Relaxed point defects in Pd7SnP2 (I4/mmm)

Each is one defect in a periodic cell, named by the atoms that it adds and removes. Nearby atoms may have rearranged, and its site needn't be the most stable one. Unless it was free, the lattice is the bulk crystal's, which may come from another functional.

One interstitial H atom (HP4Pd14Sn2), relaxed in r2SCAN with the lattice free:
21
Lattice="3.9392 4.0333 -0.0045 3.9639 -4.0577 0.0898 9.8034 -10.0273 -9.6671" pbc="T T T"
Pd 13.757 -6.086 -9.575
Pd 13.811 -10.118 -9.523
Pd 10.247 -8.026 -7.581
Pd 11.734 -10.542 -7.549
Pd 11.721 -5.498 -7.513
Pd 13.201 -8.018 -7.329
P 9.756 -6.02 -6.359
P 13.678 -5.97 -6.284
Pd 7.744 -5.217 -5.155
Pd 9.076 -7.906 -5.082
Pd 7.609 -2.3 -4.816
Pd 10.166 -3.66 -4.62
H 6.898 -6.232 -3.913
P 8.103 -4.019 -3.194
P 7.958 -0.394 -3.226
Pd 3.786 -2.163 -2.405
Pd 6.002 -4.015 -2
Pd 5.975 -0.298 -1.919
Pd 8.094 -2.17 -1.806
Sn 2.155 -2.101 -0.057
Sn 2.017 1.873 -0.043
